Relaxed structures: P-31m PbSb2O6(11-20) on I-42d CuGaS2(103)

2 cells of PbSb2O6(11-20) on 2 of CuGaS2(103), with [0001] along [010]; the film is strained by +3.5% and −0.8% in the plane and −1.4% along its normal. The learned potential PET-MAD placed the film on the substrate, for up to three pairs of terminations. DFT then relaxed up to 6 Å on each side of the interface, with the rest of the substrate held and the rest of the film rigid, and the same atoms of each slab alone.

The interface (32 Cu, 32 Ga, 84 O, 14 Pb, 64 S and 28 Sb atoms), relaxed in r2SCAN+rVV10:
254
Lattice="5.3055 0 0 0 19.0472 0 0 0 56" pbc="T T F"
S 3.676 8.848 7.146
S 1.023 18.371 7.146
Cu 2.532 0.661 7.773
S 3.888 5.256 7.764
Cu 5.185 10.185 7.773
S 1.235 14.78 7.764
Cu 4.878 7.234 8.167
Cu 2.226 16.758 8.167
S 4.034 1.616 8.933
Ga 4.896 3.707 8.85
S 1.381 11.139 8.933
Ga 2.243 13.23 8.85
Ga 2.722 9.225 9.123
Ga 0.069 18.748 9.123
S 1.332 7.414 9.554
S 3.985 16.937 9.554
Cu 2.847 5.596 9.76
Cu 0.194 15.12 9.76
S 1.325 3.845 10.291
S 3.978 13.369 10.291
Cu 2.58 1.969 10.691
Cu 5.233 11.492 10.691
S 1.306 0.111 11.039
S 3.959 9.635 11.039
Ga 0.02 7.828 11.376
Ga 2.673 17.352 11.376
S 3.961 6.007 11.739
S 1.308 15.53 11.739
Ga 0.003 4.203 12.144
Ga 2.655 13.726 12.144
S 3.979 2.358 12.486
S 1.326 11.881 12.486
Cu 0 0.533 12.852
Cu 2.653 10.057 12.852
S 1.329 8.23 13.216
S 3.982 17.754 13.216
Cu 2.653 6.403 13.581
Cu 0 15.927 13.581
S 1.326 4.579 13.946
S 3.979 14.102 13.946
Ga 2.653 2.75 14.309
Ga 0 12.274 14.309
S 1.324 0.923 14.674
S 3.977 10.447 14.674
Ga 0 8.62 15.038
Ga 2.653 18.144 15.038
S 3.979 6.791 15.401
S 1.326 16.315 15.401
Cu 0 4.967 15.766
Cu 2.653 14.49 15.766
S 3.982 3.14 16.131
S 1.329 12.664 16.131
Cu 0 1.313 16.495
Cu 2.653 10.837 16.495
S 1.326 9.012 16.86
S 3.979 18.536 16.86
Ga 2.653 7.183 17.224
Ga 0 16.707 17.224
S 1.324 5.357 17.588
S 3.977 14.88 17.588
Ga 2.653 3.53 17.952
Ga 0 13.054 17.952
S 1.326 1.701 18.315
S 3.979 11.225 18.315
Cu 0 9.4 18.681
Cu 2.653 18.924 18.681
S 3.982 7.573 19.045
S 1.329 17.097 19.045
Cu 0 5.747 19.409
Cu 2.653 15.27 19.409
S 3.979 3.922 19.775
S 1.326 13.446 19.775
Ga 0 2.093 20.138
Ga 2.653 11.617 20.138
S 3.977 0.267 20.502
S 1.324 9.79 20.502
Ga 2.653 7.963 20.866
Ga 0 17.487 20.866
S 1.326 6.135 21.229
S 3.979 15.658 21.229
Cu 2.653 4.31 21.595
Cu 0 13.834 21.595
S 1.329 2.483 21.959
S 3.982 12.007 21.959
Cu 2.653 0.657 22.323
Cu 0 10.18 22.323
S 3.979 8.356 22.689
S 1.326 17.879 22.689
Ga 0 6.527 23.052
Ga 2.653 16.05 23.052
S 3.977 4.7 23.416
S 1.324 14.224 23.416
Ga 0 2.873 23.78
Ga 2.653 12.397 23.78
S 3.979 1.045 24.143
S 1.326 10.568 24.143
Cu 2.627 8.727 24.487
Cu 0.01 18.258 24.539
S 1.302 6.914 24.881
S 3.986 16.431 24.906
Cu 2.676 5.12 25.252
Cu 0.051 14.63 25.294
S 1.338 3.291 25.579
S 3.981 12.812 25.61
Ga 2.614 1.425 25.903
Ga 5.283 10.971 25.945
S 3.937 9.154 26.301
S 1.358 18.61 26.375
Ga 5.271 7.345 26.696
Ga 2.74 16.784 26.809
S 3.907 5.549 27.131
S 1.373 14.977 27.143
Cu 0.005 3.772 27.381
Cu 2.725 13.17 27.5
S 4.08 1.855 27.581
S 1.343 11.348 27.725
Cu 2.626 9.493 28.117
Cu 5.169 18.955 28.121
S 1.143 7.793 28.546
S 4 17.098 28.691
Ga 2.476 6.034 28.873
Ga 0.103 15.314 29.026
Ga 2.591 2.282 29.175
S 1.269 4.106 29.249
S 4.042 13.498 29.36
Ga 0.031 11.61 29.544
S 1.509 0.316 29.552
S 3.852 9.947 29.957
O 3.206 6.392 30.57
O 0.924 15.399 30.716
O 3.572 2.319 30.763
O 1.143 11.775 31.03
O 1.268 0.641 31.205
O 1.401 8.804 31.453
Sb 2.118 16.648 31.702
Sb 2.374 10.507 31.873
Pb 4.975 4.256 32.098
Sb 2.664 7.441 32.066
Sb 2.927 1.173 32.169
Pb 5.074 13.676 32.211
O 3.836 18.648 32.591
O 3.575 8.965 32.82
O 3.28 15.352 32.761
O 3.478 11.891 32.869
O 3.692 5.998 33.113
O 3.846 2.592 33.282
O 1.351 6.932 33.452
O 1.173 16.496 33.531
O 1.591 1.398 33.613
O 1.371 10.744 33.628
O 1.406 4.191 33.997
O 1.288 13.648 34.119
Pb 5.185 9.004 34.617
Sb 2.478 12.106 34.59
Sb 2.404 15.264 34.561
Pb 5.141 18.416 34.565
Sb 2.451 5.777 34.652
Sb 2.52 2.698 34.756
O 3.586 13.719 35.132
O 3.507 4.277 35.435
O 3.543 16.658 35.496
O 3.632 1.286 35.647
O 3.556 7.163 35.577
O 3.629 10.772 35.575
O 1.388 2.353 36.318
O 1.348 6.07 36.262
O 1.435 11.862 36.276
O 1.413 15.535 36.273
O 1.441 8.941 36.623
O 1.441 18.464 36.623
Sb 2.539 0.983 37.247
Pb 5.192 4.179 37.248
Sb 2.54 7.374 37.248
Sb 2.539 10.507 37.247
Pb 5.192 13.702 37.248
Sb 2.54 16.897 37.248
O 3.639 8.941 37.872
O 3.639 18.464 37.872
O 3.639 2.359 38.226
O 3.642 6.002 38.228
O 3.639 11.883 38.226
O 3.642 15.526 38.228
O 1.44 1.235 38.888
O 1.438 7.12 38.888
O 1.44 10.759 38.888
O 1.438 16.644 38.888
O 1.441 4.179 39.241
O 1.441 13.702 39.241
Sb 2.54 2.612 39.867
Sb 2.539 5.745 39.865
Pb 5.192 8.941 39.866
Sb 2.54 12.136 39.867
Sb 2.539 15.269 39.865
Pb 5.192 18.464 39.866
O 3.639 4.179 40.49
O 3.639 13.702 40.49
O 3.642 1.24 40.846
O 3.639 7.121 40.844
O 3.642 10.764 40.846
O 3.639 16.645 40.844
O 1.438 2.358 41.506
O 1.44 5.997 41.506
O 1.438 11.882 41.506
O 1.44 15.521 41.506
O 1.441 8.941 41.859
O 1.441 18.464 41.859
Sb 2.539 0.983 42.484
Pb 5.192 4.179 42.484
Sb 2.54 7.374 42.485
Sb 2.539 10.507 42.484
Pb 5.192 13.702 42.484
Sb 2.54 16.897 42.485
O 3.639 8.941 43.109
O 3.639 18.464 43.109
O 3.639 2.359 43.462
O 3.642 6.002 43.465
O 3.639 11.883 43.462
O 3.642 15.526 43.465
O 1.434 1.245 44.111
O 1.433 7.11 44.111
O 1.434 10.768 44.111
O 1.433 16.634 44.111
O 1.463 4.177 44.504
O 1.463 13.701 44.504
Sb 2.534 2.597 45.12
Sb 2.534 5.758 45.119
Pb 5.285 8.941 45.136
Sb 2.534 12.12 45.12
Sb 2.534 15.282 45.119
Pb 5.285 18.464 45.136
O 3.615 4.177 45.846
O 3.615 13.701 45.846
O 3.775 1.241 45.959
O 3.773 7.113 45.958
O 3.775 10.765 45.959
O 3.773 16.637 45.958
O 1.519 2.191 46.768
O 1.518 6.162 46.769
O 1.519 11.714 46.768
O 1.518 15.686 46.769
O 1.602 8.938 47.429
O 1.602 18.462 47.429
Sb 2.869 0.967 47.677
Sb 2.869 7.386 47.677
Sb 2.869 10.49 47.677
Sb 2.869 16.91 47.677
Pb 4.71 4.175 47.999
Pb 4.71 13.699 47.999
O 4.011 8.939 48.187
O 4.011 18.462 48.187
O 3.526 2.313 48.803
O 3.524 6.041 48.806
O 3.526 11.836 48.803
O 3.524 15.565 48.806

The strained slab of P-31m PbSb2O6(11-20) alone (84 O, 14 Pb and 28 Sb atoms), relaxed in r2SCAN+rVV10:
126
Lattice="5.3055 0 0 0 19.0472 0 0 0 32" pbc="T T F"
O 1.535 2.317 7.092
O 1.536 6.058 7.093
O 1.535 11.841 7.09
O 1.536 15.582 7.09
O 1.037 8.95 7.75
O 1.037 18.473 7.749
Pb 0.38 4.187 7.887
Pb 0.379 13.711 7.883
Sb 2.189 0.975 8.215
Sb 2.19 7.401 8.215
Sb 2.189 10.499 8.213
Sb 2.19 16.924 8.213
O 3.459 8.95 8.442
O 3.46 18.473 8.442
O 3.551 2.185 9.099
O 3.552 6.191 9.1
O 3.55 11.709 9.099
O 3.551 15.715 9.099
O 1.3 1.262 9.935
O 1.301 7.114 9.935
O 1.301 10.786 9.933
O 1.302 16.638 9.933
O 1.485 4.188 10.015
O 1.488 13.712 10.011
Sb 2.557 2.614 10.75
Pb 5.069 8.951 10.712
Sb 2.556 12.137 10.75
Pb 5.069 18.474 10.711
Sb 2.558 5.762 10.751
Sb 2.557 15.286 10.75
O 3.65 4.188 11.331
O 3.65 13.711 11.329
O 3.633 1.245 11.754
O 3.633 7.132 11.754
O 3.633 10.769 11.754
O 3.633 16.655 11.754
O 1.472 2.427 12.412
O 1.474 5.951 12.414
O 1.473 11.95 12.413
O 1.475 15.474 12.414
O 1.419 8.951 12.753
O 1.419 18.475 12.753
Sb 2.518 0.994 13.377
Pb 5.17 4.189 13.378
Sb 2.519 7.384 13.378
Sb 2.518 10.518 13.377
Pb 5.17 13.713 13.378
Sb 2.519 16.908 13.378
O 3.617 8.951 14.002
O 3.617 18.475 14.002
O 3.617 2.37 14.356
O 3.621 6.013 14.358
O 3.617 11.893 14.356
O 3.621 15.536 14.358
O 1.419 1.246 15.018
O 1.417 7.131 15.018
O 1.419 10.769 15.018
O 1.417 16.654 15.018
O 1.419 4.189 15.371
O 1.419 13.713 15.371
Sb 2.519 2.623 15.997
Sb 2.518 5.756 15.996
Pb 5.17 8.951 15.996
Sb 2.519 12.146 15.997
Sb 2.518 15.279 15.996
Pb 5.17 18.475 15.996
O 3.617 4.189 16.62
O 3.617 13.713 16.62
O 3.621 1.251 16.976
O 3.617 7.132 16.974
O 3.621 10.774 16.976
O 3.617 16.655 16.974
O 1.417 2.369 17.636
O 1.419 6.008 17.636
O 1.417 11.893 17.636
O 1.419 15.531 17.636
O 1.419 8.951 17.989
O 1.419 18.475 17.989
Sb 2.518 0.994 18.614
Pb 5.17 4.189 18.615
Sb 2.519 7.384 18.615
Sb 2.518 10.518 18.614
Pb 5.17 13.713 18.615
Sb 2.519 16.908 18.615
O 3.617 8.951 19.239
O 3.617 18.475 19.239
O 3.617 2.37 19.593
O 3.621 6.013 19.595
O 3.617 11.893 19.593
O 3.621 15.536 19.595
O 1.412 1.255 20.241
O 1.411 7.121 20.241
O 1.412 10.779 20.241
O 1.411 16.645 20.241
O 1.441 4.188 20.634
O 1.441 13.712 20.634
Sb 2.512 5.769 21.249
Sb 2.512 15.292 21.249
Sb 2.513 2.607 21.25
Pb 5.263 8.951 21.267
Sb 2.513 12.131 21.25
Pb 5.263 18.475 21.267
O 3.593 4.188 21.976
O 3.593 13.711 21.976
O 3.753 1.252 22.089
O 3.751 7.124 22.088
O 3.753 10.775 22.089
O 3.751 16.648 22.088
O 1.498 2.201 22.898
O 1.497 6.173 22.899
O 1.498 11.725 22.898
O 1.497 15.696 22.899
O 1.58 8.949 23.559
O 1.58 18.472 23.559
Sb 2.848 0.977 23.807
Sb 2.848 7.397 23.808
Sb 2.848 10.501 23.807
Sb 2.848 16.92 23.808
Pb 4.689 4.186 24.129
Pb 4.689 13.709 24.129
O 3.989 8.949 24.317
O 3.989 18.473 24.317
O 3.505 2.323 24.933
O 3.503 6.052 24.936
O 3.505 11.847 24.933
O 3.503 15.576 24.936

The interface (32 Cu, 32 Ga, 84 O, 14 Pb, 64 S and 28 Sb atoms), relaxed in r2SCAN+rVV10:
254
Lattice="5.3055 0 0 0 19.0472 0 0 0 56" pbc="T T F"
S 3.842 0.803 7.093
S 1.189 10.327 7.093
S 1.322 6.67 7.912
S 3.975 16.194 7.912
Ga 2.185 8.774 8.107
Ga 4.838 18.298 8.107
S 1.344 3.039 8.818
S 3.997 12.563 8.818
Ga 2.302 5.022 9.014
Ga 4.955 14.546 9.014
Cu 2.83 1.152 9.059
Cu 0.177 10.675 9.059
S 3.956 8.917 9.544
S 1.304 18.44 9.544
Cu 0.097 7.101 9.818
Cu 2.75 16.625 9.818
S 4.076 5.278 10.337
S 1.424 14.801 10.337
Ga 0.002 3.321 10.618
Ga 2.654 12.845 10.618
S 3.947 1.549 11.025
S 1.295 11.072 11.025
Ga 2.679 9.28 11.396
Ga 0.026 18.803 11.396
S 1.323 7.458 11.738
S 3.976 16.982 11.738
Cu 2.633 5.607 12.091
Cu 5.286 15.131 12.091
S 1.314 3.783 12.474
S 3.967 13.306 12.474
Cu 2.653 1.97 12.849
Cu 0 11.493 12.849
S 1.326 0.145 13.215
S 3.979 9.669 13.215
Ga 0 7.84 13.578
Ga 2.653 17.364 13.578
S 3.977 6.013 13.942
S 1.324 15.537 13.942
Ga 0 4.187 14.306
Ga 2.653 13.71 14.306
S 3.979 2.358 14.669
S 1.326 11.881 14.669
Cu 0 0.533 15.035
Cu 2.653 10.057 15.035
S 1.329 8.23 15.399
S 3.982 17.754 15.399
Cu 2.653 6.403 15.764
Cu 0 15.927 15.764
S 1.326 4.579 16.129
S 3.979 14.102 16.129
Ga 2.653 2.75 16.492
Ga 0 12.274 16.492
S 1.324 0.923 16.856
S 3.977 10.447 16.856
Ga 0 8.62 17.221
Ga 2.653 18.144 17.221
S 3.979 6.791 17.584
S 1.326 16.315 17.584
Cu 0 4.967 17.949
Cu 2.653 14.49 17.949
S 3.982 3.14 18.313
S 1.329 12.664 18.313
Cu 0 1.313 18.678
Cu 2.653 10.837 18.678
S 1.326 9.012 19.043
S 3.979 18.536 19.043
Ga 2.653 7.183 19.406
Ga 0 16.707 19.406
S 1.324 5.357 19.77
S 3.977 14.88 19.77
Ga 2.653 3.53 20.135
Ga 0 13.054 20.135
S 1.326 1.701 20.498
S 3.979 11.225 20.498
Cu 0 9.4 20.863
Cu 2.653 18.924 20.863
S 3.982 7.573 21.228
S 1.329 17.097 21.228
Cu 0 5.747 21.592
Cu 2.653 15.27 21.592
S 3.979 3.922 21.958
S 1.326 13.446 21.958
Ga 0 2.093 22.32
Ga 2.653 11.617 22.32
S 3.977 0.267 22.685
S 1.324 9.79 22.685
Ga 2.653 7.963 23.049
Ga 0 17.487 23.049
S 1.326 6.135 23.412
S 3.979 15.658 23.412
Cu 2.653 4.31 23.778
Cu 0 13.834 23.778
S 1.329 2.483 24.142
S 3.982 12.007 24.142
Cu 2.653 0.657 24.506
Cu 0 10.18 24.506
S 4.009 8.333 24.849
S 1.338 17.879 24.861
Ga 0.044 6.505 25.296
Ga 2.68 16.055 25.266
S 4.012 4.681 25.603
S 1.284 14.264 25.598
Ga 2.6 12.445 25.932
Ga 0.043 2.85 26.01
S 3.985 1.037 26.323
S 1.321 10.569 26.279
Cu 2.587 8.704 26.58
Cu 0.011 18.267 26.674
S 1.379 6.881 27.129
S 3.995 16.44 27.075
Cu 2.835 5.136 27.531
Cu 0.096 14.688 27.541
S 1.502 3.285 27.735
S 3.929 12.869 27.74
Ga 5.079 10.912 27.947
Ga 2.753 1.415 28.267
S 3.973 8.992 28.375
S 1.355 18.628 28.465
Ga 0.089 7.269 29.034
Ga 2.656 16.729 28.986
Cu 0.084 3.615 29.437
S 4.124 5.471 29.371
S 1.244 15.057 29.427
Cu 2.502 13.174 29.466
S 1.16 11.335 29.63
Cu 4.821 18.621 29.799
S 4.262 1.759 29.92
Cu 2.703 9.721 29.903
O 3.762 17.158 30.343
O 1.159 7.878 30.441
O 1.531 3.364 31.049
O 2.703 12.863 31.431
O 2.278 0.573 31.741
O 2.446 9.891 31.882
Sb 1.175 17.884 31.959
Pb 3.289 4.6 32.089
Sb 1.365 11.66 32.116
Pb 3.738 14.922 32.133
Sb 1.002 1.937 32.206
Sb 1.006 8.549 32.232
O 5.296 10.162 32.606
O 5.268 0.345 32.754
O 0.108 13.023 32.937
O 5.127 7.168 32.997
O 4.983 3.185 33.133
O 5.231 16.502 33.108
O 2.185 17.55 33.688
O 2.052 2.449 33.788
O 2.095 8.03 33.77
O 2.114 11.766 33.934
O 1.863 5.192 34.028
O 2.161 14.731 34.153
Pb 3.603 0.344 34.589
Sb 0.791 3.65 34.745
Sb 0.838 6.768 34.695
Pb 3.618 10.016 34.691
Sb 0.989 13.201 34.734
Sb 0.998 16.301 34.704
O 4.977 5.234 35.261
O 5.196 14.733 35.339
O 5.059 2.257 35.708
O 5.09 8.162 35.672
O 5.122 11.825 35.654
O 5.152 17.677 35.651
O 1.899 3.469 36.381
O 1.924 6.981 36.355
O 2 12.92 36.419
O 2.021 16.572 36.382
O 1.972 0.447 36.702
O 1.972 9.971 36.702
Sb 0.873 2.014 37.326
Pb 3.526 5.209 37.327
Sb 0.872 8.404 37.327
Sb 0.873 11.537 37.326
Pb 3.526 14.733 37.327
Sb 0.872 17.928 37.327
O 5.079 0.447 37.951
O 5.079 9.971 37.951
O 5.079 3.389 38.305
O 5.076 7.032 38.307
O 5.079 12.913 38.305
O 5.076 16.556 38.307
O 1.972 2.265 38.967
O 1.974 8.15 38.967
O 1.972 11.789 38.967
O 1.974 17.674 38.967
O 1.972 5.209 39.32
O 1.972 14.733 39.32
Pb 3.526 0.447 39.945
Sb 0.872 3.642 39.946
Sb 0.873 6.775 39.944
Pb 3.526 9.971 39.945
Sb 0.872 13.166 39.946
Sb 0.873 16.299 39.944
O 5.079 5.209 40.569
O 5.079 14.733 40.569
O 5.076 2.271 40.925
O 5.079 8.151 40.923
O 5.076 11.794 40.925
O 5.079 17.675 40.923
O 1.974 3.389 41.585
O 1.972 7.027 41.585
O 1.974 12.912 41.585
O 1.972 16.551 41.585
O 1.972 0.447 41.938
O 1.972 9.971 41.938
Sb 0.873 2.014 42.563
Pb 3.526 5.209 42.563
Sb 0.872 8.404 42.564
Sb 0.873 11.537 42.563
Pb 3.526 14.733 42.563
Sb 0.872 17.928 42.564
O 5.079 0.447 43.188
O 5.079 9.971 43.188
O 5.079 3.389 43.541
O 5.076 7.032 43.543
O 5.079 12.913 43.541
O 5.076 16.556 43.543
O 1.978 2.275 44.19
O 1.98 8.141 44.189
O 1.978 11.799 44.19
O 1.98 17.664 44.189
O 1.95 5.208 44.583
O 1.95 14.731 44.583
Pb 3.433 0.447 45.215
Sb 0.878 3.627 45.199
Sb 0.879 6.788 45.198
Pb 3.433 9.971 45.215
Sb 0.878 13.151 45.199
Sb 0.879 16.312 45.198
O 5.103 5.208 45.925
O 5.103 14.731 45.925
O 4.943 2.272 46.038
O 4.945 8.144 46.037
O 4.943 11.795 46.038
O 4.945 17.667 46.037
O 1.893 3.221 46.847
O 1.894 7.192 46.847
O 1.893 12.744 46.847
O 1.894 16.716 46.847
O 1.81 0.445 47.508
O 1.81 9.968 47.508
Sb 0.543 1.997 47.756
Sb 0.543 8.416 47.756
Sb 0.543 11.521 47.756
Sb 0.543 17.94 47.756
Pb 4.007 5.205 48.078
Pb 4.007 14.729 48.078
O 4.707 0.446 48.266
O 4.707 9.969 48.266
O 5.191 3.343 48.882
O 5.194 7.072 48.885
O 5.191 12.867 48.882
O 5.194 16.595 48.885
